Relaxed structures: Pm-3m KMgF3(100) on Fm-3m NaCl(100)

1 cell of KMgF3(100) on 1 of NaCl(100), with [001] along [011]; the film is strained by −0.6% and −0.6% in the plane and +0.5% along its normal. The learned potential PET-MAD placed the film on the substrate, for up to three pairs of terminations. DFT then relaxed up to 6 Å on each side of the interface, with the rest of the substrate held and the rest of the film rigid, and the same atoms of each slab alone.

The interface (7 Cl, 15 F, 5 K, 5 Mg and 7 Na atoms), relaxed in r2SCAN+rVV10:
39
Lattice="3.9255 0 0 0 3.9255 0 0 0 50.4" pbc="T T F"
Cl 1.966 1.96 6.697
Na 0.003 3.925 6.803
Na 1.974 1.968 9.51
Cl 0.003 3.925 9.542
Na 0 0 12.309
Cl 1.963 1.963 12.309
Cl 0 0 15.084
Na 1.963 1.963 15.084
Na 0 0 17.86
Cl 1.963 1.963 17.86
Na 1.968 1.966 20.596
Cl 0.006 0.004 20.669
Cl 1.975 1.97 23.324
Na 0.01 0.006 23.663
F 1.977 0.025 25.787
F 0.016 1.994 25.785
Mg 1.979 1.988 25.821
K 0.015 0.024 27.772
F 1.982 1.986 27.794
F 1.986 0.025 29.777
F 0.024 1.984 29.776
Mg 1.986 1.987 29.782
K 0.028 0.026 31.768
F 1.991 1.989 31.768
F 1.991 0.026 33.754
F 0.028 1.989 33.754
Mg 1.991 1.989 33.754
K 0.028 0.026 35.74
F 1.991 1.989 35.74
F 1.991 0.026 37.726
F 0.028 1.989 37.726
Mg 1.991 1.989 37.726
K 0.025 0.022 39.708
F 1.989 1.989 39.718
F 1.99 0.026 41.702
F 0.026 1.989 41.702
Mg 1.988 1.989 41.717
K 0.027 0.025 43.635
F 1.988 1.989 43.703

The strained slab of Pm-3m KMgF3(100) alone (15 F, 5 K and 5 Mg atoms), relaxed in r2SCAN+rVV10:
25
Lattice="3.9255 0 0 0 3.9255 0 0 0 32" pbc="T T F"
F 1.987 0.029 7.016
F 0.026 1.994 7.016
Mg 1.987 1.992 7.131
K 0.028 0.028 9.017
F 1.987 1.99 9.075
F 1.99 0.029 11.055
F 0.027 1.993 11.054
Mg 1.991 1.991 11.064
K 0.028 0.026 13.049
F 1.991 1.989 13.049
F 1.991 0.026 15.035
F 0.028 1.989 15.035
Mg 1.991 1.989 15.035
K 0.028 0.026 17.021
F 1.991 1.989 17.021
F 1.991 0.026 19.007
F 0.028 1.989 19.007
Mg 1.991 1.989 19.007
K 0.025 0.022 20.988
F 1.989 1.989 20.999
F 1.99 0.026 22.983
F 0.026 1.989 22.983
Mg 1.988 1.989 22.998
K 0.027 0.025 24.916
F 1.988 1.989 24.984

The interface (7 Cl, 15 F, 5 K, 5 Mg and 7 Na atoms), relaxed in r2SCAN+rVV10:
39
Lattice="3.9255 0 0 0 3.9255 0 0 0 50.4" pbc="T T F"
Cl 1.966 1.96 6.51
Na 0.003 3.925 6.616
Na 1.974 1.968 9.324
Cl 0.003 3.925 9.355
Na 0 0 12.122
Cl 1.963 1.963 12.122
Cl 0 0 14.898
Na 1.963 1.963 14.898
Na 0 0 17.674
Cl 1.963 1.963 17.674
Na 1.967 1.948 20.425
Cl 0.005 3.914 20.474
Cl 1.971 1.944 23.165
Na 0.008 3.907 23.345
F 0.019 3.889 25.899
K 1.99 1.92 26.082
F 0.027 1.919 27.941
Mg 0.024 3.883 27.903
F 1.987 3.88 27.941
K 1.983 1.916 29.929
F 0.022 3.883 29.908
F 0.023 1.919 31.899
Mg 0.023 3.882 31.899
F 1.985 3.882 31.899
K 1.985 1.919 33.885
F 0.023 3.882 33.885
F 0.023 1.919 35.87
Mg 0.023 3.882 35.87
F 1.985 3.882 35.87
K 1.985 1.919 37.856
F 0.023 3.882 37.856
Mg 0.023 3.884 39.842
F 0.02 1.921 39.85
F 1.985 3.883 39.852
F 0.02 3.882 41.83
K 1.984 1.919 41.886
Mg 0.019 3.882 43.773
F 0.017 1.919 43.89
F 1.982 3.882 43.886

The strained slab of Pm-3m KMgF3(100) alone (15 F, 5 K and 5 Mg atoms), relaxed in r2SCAN+rVV10:
25
Lattice="3.9255 0 0 0 3.9255 0 0 0 32" pbc="T T F"
F 0.021 3.882 7.018
K 1.987 1.921 7.087
F 0.019 1.919 9.021
Mg 0.022 3.882 8.999
F 1.984 3.882 9.021
K 1.985 1.922 11.012
F 0.022 3.882 11.001
F 0.023 1.919 12.993
Mg 0.023 3.882 12.993
F 1.985 3.882 12.993
K 1.985 1.919 14.979
F 0.023 3.882 14.979
F 0.023 1.919 16.965
Mg 0.023 3.882 16.965
F 1.985 3.882 16.965
K 1.985 1.919 18.951
F 0.023 3.882 18.951
F 0.02 1.921 20.945
Mg 0.023 3.884 20.936
F 1.985 3.883 20.947
F 0.02 3.882 22.924
K 1.984 1.919 22.98
Mg 0.019 3.882 24.868
F 0.017 1.919 24.984
F 1.982 3.882 24.981
